Relaxed crystal structures

Ag7MgBeAl7Te16 (P2), relaxed in HSEsol:
{"group": "P2", "cell": {"a": 8.809, "b": 12.094, "c": 8.851, "beta": 89.88}, "sites": [["Be", "1a", 0, 0.0054, 0], ["Mg", "1b", 0, -0.0028, 0.5], ["Ag", "1d", 0.5, 0.0005, 0.5], ["Ag", "2e", 0.2411, 0.2472, 0.2516], ["Ag", "1b", 0, 0.4993, 0.5], ["Ag", "1c", 0.5, 0.5016, 0], ["Ag", "2e", 0.7482, 0.7534, 0.2432], ["Al", "1a", 0, 0.5027, 0], ["Al", "1d", 0.5, 0.4973, 0.5], ["Al", "2e", 0.2488, 0.7504, 0.254], ["Al", "1c", 0.5, 0.0061, 0], ["Al", "2e", 0.7516, 0.2496, 0.2357], ["Te", "2e", 0.9865, 0.1164, 0.2308], ["Te", "2e", 0.5077, 0.1273, 0.2413], ["Te", "2e", 0.2434, 0.8856, 0.0126], ["Te", "2e", 0.2496, 0.8694, 0.4914], ["Te", "2e", 0.0075, 0.6257, 0.241], ["Te", "2e", 0.4901, 0.6239, 0.2579], ["Te", "2e", 0.257, 0.3693, 0.5155], ["Te", "2e", 0.2412, 0.3787, 0.9975]]}

Ag7CuAl7BTe16 (P2), relaxed in HSEsol:
{"group": "P2", "cell": {"a": 8.77, "b": 12.006, "c": 8.784, "beta": 89.71}, "sites": [["B", "1a", 0, 0.0097, 0], ["Cu", "1b", 0, -0.0052, 0.5], ["Ag", "1d", 0.5, -0.0065, 0.5], ["Ag", "2e", 0.2333, 0.2429, 0.2505], ["Ag", "1b", 0, 0.4975, 0.5], ["Ag", "1c", 0.5, 0.5062, 0], ["Ag", "2e", 0.7458, 0.7599, 0.2475], ["Al", "1a", 0, 0.5046, 0], ["Al", "1d", 0.5, 0.4971, 0.5], ["Al", "2e", 0.2397, 0.756, 0.2619], ["Al", "1c", 0.5, 0.0128, 0], ["Al", "2e", 0.7559, 0.2459, 0.2287], ["Te", "2e", 0.9869, 0.103, 0.2267], ["Te", "2e", 0.5073, 0.1285, 0.2436], ["Te", "2e", 0.2267, 0.894, 0.0119], ["Te", "2e", 0.2366, 0.8807, 0.4918], ["Te", "2e", 0.0033, 0.627, 0.2419], ["Te", "2e", 0.4851, 0.6295, 0.2597], ["Te", "2e", 0.2563, 0.3653, 0.5185], ["Te", "2e", 0.2411, 0.3803, 0.9998]]}

Ag7NiAl7SiTe16 (P2), relaxed in HSEsol:
{"group": "P2", "cell": {"a": 8.875, "b": 11.805, "c": 8.998, "beta": 89.38}, "sites": [["Ni", "1a", 0, -0.0159, 0], ["Si", "1b", 0, 0.0194, 0.5], ["Ag", "1d", 0.5, 0.0008, 0.5], ["Ag", "2e", 0.2406, 0.2466, 0.249], ["Ag", "1b", 0, 0.4967, 0.5], ["Ag", "1c", 0.5, 0.5099, 0], ["Ag", "2e", 0.7504, 0.7556, 0.2515], ["Al", "1a", 0, 0.502, 0], ["Al", "1d", 0.5, 0.4927, 0.5], ["Al", "2e", 0.2462, 0.7523, 0.2529], ["Al", "1c", 0.5, 0.0007, 0], ["Al", "2e", 0.7553, 0.2449, 0.2379], ["Te", "2e", 0.9902, 0.109, 0.2264], ["Te", "2e", 0.5096, 0.1248, 0.2376], ["Te", "2e", 0.2554, 0.8774, 0.0127], ["Te", "2e", 0.2296, 0.882, 0.4887], ["Te", "2e", 0.0084, 0.6243, 0.2413], ["Te", "2e", 0.4887, 0.6265, 0.2669], ["Te", "2e", 0.2574, 0.3651, 0.5159], ["Te", "2e", 0.2418, 0.3783, 0.9926]]}

Ag7NiAl7HfTe16 (P2), relaxed in HSEsol:
{"group": "P2", "cell": {"a": 8.806, "b": 12.093, "c": 8.832, "beta": 89.56}, "sites": [["Ni", "1a", 0, -0.0032, 0], ["Hf", "1b", 0, 0.0074, 0.5], ["Ag", "1d", 0.5, 0.0049, 0.5], ["Ag", "2e", 0.2351, 0.2426, 0.2603], ["Ag", "1b", 0, 0.5002, 0.5], ["Ag", "1c", 0.5, 0.4988, 0], ["Ag", "2e", 0.7487, 0.7535, 0.2399], ["Al", "1a", 0, 0.5007, 0], ["Al", "1d", 0.5, 0.4996, 0.5], ["Al", "2e", 0.2502, 0.7505, 0.2358], ["Al", "1c", 0.5, -0.0042, 0], ["Al", "2e", 0.7462, 0.2509, 0.2395], ["Te", "2e", 0.9788, 0.1148, 0.2279], ["Te", "2e", 0.5049, 0.1258, 0.2378], ["Te", "2e", 0.2397, 0.8881, 0.0084], ["Te", "2e", 0.2452, 0.8699, 0.4861], ["Te", "2e", 0.0081, 0.6258, 0.2406], ["Te", "2e", 0.4918, 0.6254, 0.2579], ["Te", "2e", 0.2583, 0.3729, 0.5156], ["Te", "2e", 0.2402, 0.3744, 1.002]]}

Ag7NiAl8Te15I (P1), relaxed in HSEsol:
{"group": "P1", "cell": {"a": 8.809, "b": 12.049, "c": 8.819, "alpha": 90.06, "beta": 90.06, "gamma": 90.12}, "sites": [["Ni", "1a", -0.0008, 1.0013, 1.0017], ["I", "1a", 0.9861, 0.1122, 0.2436], ["Ag", "1a", 0.5028, -0.001, 0.5075], ["Ag", "1a", 0.2647, 0.2524, 0.2497], ["Ag", "1a", 0.7563, 0.2443, 0.7432], ["Ag", "1a", 0.0001, 0.5017, 0.4999], ["Ag", "1a", 0.4988, 0.4987, -0.0003], ["Ag", "1a", 0.746, 0.7533, 0.2374], ["Ag", "1a", 0.2521, 0.7558, 0.7584], ["Al", "1a", 0.0014, 0.9939, 0.5182], ["Al", "1a", -0.0002, 0.5013, 0.0006], ["Al", "1a", 0.4973, 0.5014, 0.4996], ["Al", "1a", 0.2457, 0.7538, 0.2402], ["Al", "1a", 0.7536, 0.7537, 0.7577], ["Al", "1a", 0.4993, -0.007, -0.0029], ["Al", "1a", 0.7423, 0.253, 0.2448], ["Al", "1a", 0.2438, 0.2441, 0.7519], ["Te", "1a", 0.0075, 0.1131, 0.765], ["Te", "1a", 0.5139, 0.1182, 0.2415], ["Te", "1a", 0.4901, 0.1259, 0.7633], ["Te", "1a", 0.2362, 0.8895, 0.0096], ["Te", "1a", 0.761, 0.8886, 0.99], ["Te", "1a", 0.2423, 0.8738, 0.4886], ["Te", "1a", 0.7602, 0.8711, 0.5075], ["Te", "1a", 0.006, 0.6261, 0.2405], ["Te", "1a", 0.9927, 0.6259, 0.7601], ["Te", "1a", 0.487, 0.6267, 0.2575], ["Te", "1a", 0.5102, 0.6273, 0.7423], ["Te", "1a", 0.2561, 0.3726, 0.5121], ["Te", "1a", 0.7407, 0.3745, 0.4885], ["Te", "1a", 0.2376, 0.3732, 0.99], ["Te", "1a", 0.7598, 0.3734, 0.0033]]}

Ag7NiAl8Te15I (P1), relaxed in r2SCAN:
{"group": "P1", "cell": {"a": 8.924, "b": 12.136, "c": 8.938, "alpha": 90.06, "beta": 90.03, "gamma": 90.16}, "sites": [["Ni", "1a", 0.9994, -0.0007, -0.0028], ["I", "1a", 0.9862, 0.113, 0.2416], ["Ag", "1a", 0.5026, 0.9987, 0.5088], ["Ag", "1a", 0.2746, 0.2577, 0.248], ["Ag", "1a", 0.7559, 0.2447, 0.7433], ["Ag", "1a", -0.0007, 0.5017, 0.4999], ["Ag", "1a", 0.4981, 0.4996, 1.0003], ["Ag", "1a", 0.7463, 0.753, 0.2377], ["Ag", "1a", 0.2523, 0.7555, 0.7584], ["Al", "1a", 0.0015, 0.9937, 0.5184], ["Al", "1a", 0.9989, 0.5015, 0.0003], ["Al", "1a", 0.4969, 0.5014, 0.4997], ["Al", "1a", 0.2452, 0.7537, 0.2407], ["Al", "1a", 0.7536, 0.7531, 0.7569], ["Al", "1a", 0.4996, 0.9934, 0.9973], ["Al", "1a", 0.7432, 0.2534, 0.2444], ["Al", "1a", 0.2439, 0.2442, 0.7518], ["Te", "1a", 0.0076, 0.1135, 0.7643], ["Te", "1a", 0.5164, 0.1178, 0.2412], ["Te", "1a", 0.4889, 0.126, 0.7644], ["Te", "1a", 0.2369, 0.889, 0.01], ["Te", "1a", 0.7604, 0.8875, 0.9891], ["Te", "1a", 0.2411, 0.8737, 0.4878], ["Te", "1a", 0.7611, 0.8712, 0.5088], ["Te", "1a", 0.0069, 0.6258, 0.2394], ["Te", "1a", 0.9916, 0.6257, 0.7608], ["Te", "1a", 0.4859, 0.6271, 0.259], ["Te", "1a", 0.5109, 0.6271, 0.7413], ["Te", "1a", 0.2564, 0.3727, 0.5128], ["Te", "1a", 0.7391, 0.3744, 0.4874], ["Te", "1a", 0.2362, 0.3741, 0.9879], ["Te", "1a", 0.7597, 0.3739, 0.0043]]}

CaAg7BeAl7Te16 (P2), relaxed in HSEsol:
{"group": "P2", "cell": {"a": 8.816, "b": 12.105, "c": 9, "beta": 89.76}, "sites": [["Be", "1a", 0, 0.0068, 0], ["Ca", "1b", 0, 0.0077, 0.5], ["Ag", "1d", 0.5, 0.001, 0.5], ["Ag", "2e", 0.2442, 0.2496, 0.2546], ["Ag", "1b", 0, 0.4998, 0.5], ["Ag", "1c", 0.5, 0.5036, 0], ["Ag", "2e", 0.7497, 0.7521, 0.2404], ["Al", "1a", 0, 0.5038, 0], ["Al", "1d", 0.5, 0.4973, 0.5], ["Al", "2e", 0.2527, 0.7475, 0.252], ["Al", "1c", 0.5, 0.0061, 0], ["Al", "2e", 0.7471, 0.2539, 0.229], ["Te", "2e", 0.9843, 0.1258, 0.2144], ["Te", "2e", 0.5079, 0.1261, 0.2405], ["Te", "2e", 0.2438, 0.8848, 0.0134], ["Te", "2e", 0.2591, 0.8593, 0.4898], ["Te", "2e", 0.0093, 0.6243, 0.2403], ["Te", "2e", 0.4926, 0.6204, 0.2575], ["Te", "2e", 0.2572, 0.3684, 0.5196], ["Te", "2e", 0.2427, 0.3813, 1.0017]]}

Ag5MgBeAl5Te12 (C2), relaxed in HSEsol:
{"group": "C2", "cell": {"a": 8.835, "b": 12.024, "c": 13.945, "beta": 108.55}, "sites": [["Be", "2a", 0, 0.0042, 0], ["Mg", "2a", 0, 0.4981, 0], ["Ag", "4c", 0.6823, -0.0015, 0.3498], ["Ag", "4c", 0.8293, 0.2525, 0.1612], ["Ag", "2b", 0, 0.7484, 0.5], ["Al", "4c", 0.1645, 0.0035, 0.3201], ["Al", "4c", 0.3163, 0.2512, 0.1632], ["Al", "2b", 0, 0.2498, 0.5], ["Te", "4c", 0.2334, 0.1179, 0.007], ["Te", "4c", 0.0622, 0.8798, 0.1519], ["Te", "4c", 0.5931, 0.8786, 0.174], ["Te", "4c", 0.4101, 0.1252, 0.3246], ["Te", "4c", 0.9313, 0.1272, 0.3374], ["Te", "4c", 0.2484, 0.8735, 0.4781]]}

Ag5ZnBeAl5Te12 (C2), relaxed in HSEsol:
{"group": "C2", "cell": {"a": 8.756, "b": 12.031, "c": 13.876, "beta": 108.44}, "sites": [["Be", "2a", 0, 0.003, 0], ["Zn", "2a", 0, 0.4941, 0], ["Ag", "4c", 0.677, -0.0038, 0.3434], ["Ag", "4c", 0.8288, 0.2501, 0.1597], ["Ag", "2b", 0, 0.7487, 0.5], ["Al", "4c", 0.1642, 0.0035, 0.3206], ["Al", "4c", 0.3164, 0.25, 0.1595], ["Al", "2b", 0, 0.2497, 0.5], ["Te", "4c", 0.2425, 0.1121, 0.006], ["Te", "4c", 0.0635, 0.8798, 0.1521], ["Te", "4c", 0.5882, 0.8788, 0.1656], ["Te", "4c", 0.4088, 0.127, 0.3234], ["Te", "4c", 0.9293, 0.1273, 0.3369], ["Te", "4c", 0.2497, 0.8753, 0.4805]]}

CaAg5BeAl5Te12 (C2), relaxed in HSEsol:
{"group": "C2", "cell": {"a": 8.922, "b": 12.01, "c": 14.087, "beta": 108.28}, "sites": [["Be", "2a", 0, 0.0079, 0], ["Ca", "2a", 0, 0.489, 0], ["Ag", "4c", 0.6968, 0.0006, 0.3643], ["Ag", "4c", 0.8309, 0.2553, 0.1623], ["Ag", "2b", 0, 0.7427, 0.5], ["Al", "4c", 0.1649, 0.0027, 0.3185], ["Al", "4c", 0.3199, 0.2505, 0.1694], ["Al", "2b", 0, 0.2494, 0.5], ["Te", "4c", 0.2243, 0.127, 0.0088], ["Te", "4c", 0.0609, 0.8808, 0.151], ["Te", "4c", 0.6061, 0.8744, 0.194], ["Te", "4c", 0.4149, 0.1192, 0.3258], ["Te", "4c", 0.9346, 0.1275, 0.3381], ["Te", "4c", 0.2437, 0.8685, 0.4719]]}

Ag5CdBeAl5Te12 (C2), relaxed in HSEsol:
{"group": "C2", "cell": {"a": 8.816, "b": 12.06, "c": 13.957, "beta": 108.44}, "sites": [["Be", "2a", 0, 0.005, 0], ["Cd", "2a", 0, 0.4958, 0], ["Ag", "4c", 0.6843, 0.998, 0.3515], ["Ag", "4c", 0.8288, 0.2523, 0.1625], ["Ag", "2b", 0, 0.7467, 0.5], ["Al", "4c", 0.1647, 0.0034, 0.3198], ["Al", "4c", 0.3173, 0.251, 0.1633], ["Al", "2b", 0, 0.2498, 0.5], ["Te", "4c", 0.2322, 0.12, 0.0061], ["Te", "4c", 0.0619, 0.8807, 0.1516], ["Te", "4c", 0.594, 0.8771, 0.1769], ["Te", "4c", 0.4109, 0.1246, 0.3242], ["Te", "4c", 0.9319, 0.1271, 0.338], ["Te", "4c", 0.2474, 0.8729, 0.4771]]}

Ag11Be2Al11Te24 (C2), relaxed in HSEsol:
{"group": "C2", "cell": {"a": 19.684, "b": 12.006, "c": 12.433, "beta": 108.36}, "sites": [["Be", "2a", 0, -0.0003, 0], ["Be", "2b", 0, 0.4977, 0.5], ["Ag", "2b", 0, 0.0004, 0.5], ["Ag", "4c", 0.3358, -0.004, 0.1736], ["Ag", "4c", 0.33, 0.0028, 0.6576], ["Ag", "4c", 0.1635, 0.2453, 0.0806], ["Ag", "4c", 0.1654, 0.2543, 0.5873], ["Ag", "4c", 0.5043, 0.2501, 0.2549], ["Al", "2a", 0, 0.5001, 0], ["Al", "4c", 0.1666, -0.0031, 0.837], ["Al", "4c", 0.1638, 0.0035, 0.3283], ["Al", "4c", -0.0013, 0.2538, 0.7487], ["Al", "4c", 0.3354, 0.2494, 0.9219], ["Al", "4c", 0.3367, 0.2455, 0.4223], ["Te", "4c", 0.0748, 0.1145, 0.9119], ["Te", "4c", 0.0837, 0.1274, 0.4082], ["Te", "4c", 0.4179, 0.1243, 0.0782], ["Te", "4c", 0.4214, 0.116, 0.5698], ["Te", "4c", 0.7505, 0.1263, 0.2372], ["Te", "4c", 0.7496, 0.1262, 0.7406], ["Te", "4c", 0.0821, 0.8845, 0.1539], ["Te", "4c", 0.09, 0.8748, 0.6704], ["Te", "4c", 0.4288, 0.8792, 0.3443], ["Te", "4c", 0.4207, 0.8783, 0.8347], ["Te", "4c", 0.7608, 0.873, 0.5113], ["Te", "4c", 0.7538, 0.873, 0.0006]]}

Ag5MgBeAl5Te12 (P1), relaxed in HSEsol:
{"group": "P1", "cell": {"a": 7.434, "b": 7.436, "c": 13.996, "alpha": 79.08, "beta": 100.78, "gamma": 73.12}, "sites": [["Mg", "1a", 0.0107, -0.0103, 0.008], ["Be", "1a", 0.581, 0.9156, 0.1691], ["Ag", "1a", 0.6592, 0.3394, 0.3296], ["Ag", "1a", 0.3304, 0.6682, 0.6648], ["Ag", "1a", 0.0931, 0.4217, 0.1692], ["Ag", "1a", 0.4135, 0.0759, 0.84], ["Ag", "1a", 0.7458, 0.7505, 0.4922], ["Al", "1a", 0.4934, 0.4919, 0.0076], ["Al", "1a", 0.1736, 0.8333, 0.3295], ["Al", "1a", 0.8349, 0.1701, 0.6656], ["Al", "1a", 0.9205, 0.5781, 0.8328], ["Al", "1a", 0.2508, 0.2513, 0.4987], ["Te", "1a", 0.4041, 0.854, 0.0183], ["Te", "1a", 0.8598, 0.3891, 0.9949], ["Te", "1a", 0.9307, 0.802, 0.1757], ["Te", "1a", 0.7993, 0.9503, 0.8286], ["Te", "1a", 0.4704, 0.2595, 0.1624], ["Te", "1a", 0.2889, 0.4634, 0.8408], ["Te", "1a", 0.5299, 0.7297, 0.3168], ["Te", "1a", 0.721, 0.5331, 0.6712], ["Te", "1a", 0.0527, 0.1949, 0.3399], ["Te", "1a", 0.1984, 0.0558, 0.6618], ["Te", "1a", 0.1325, 0.6206, 0.4907], ["Te", "1a", 0.6211, 0.13, 0.5071]]}
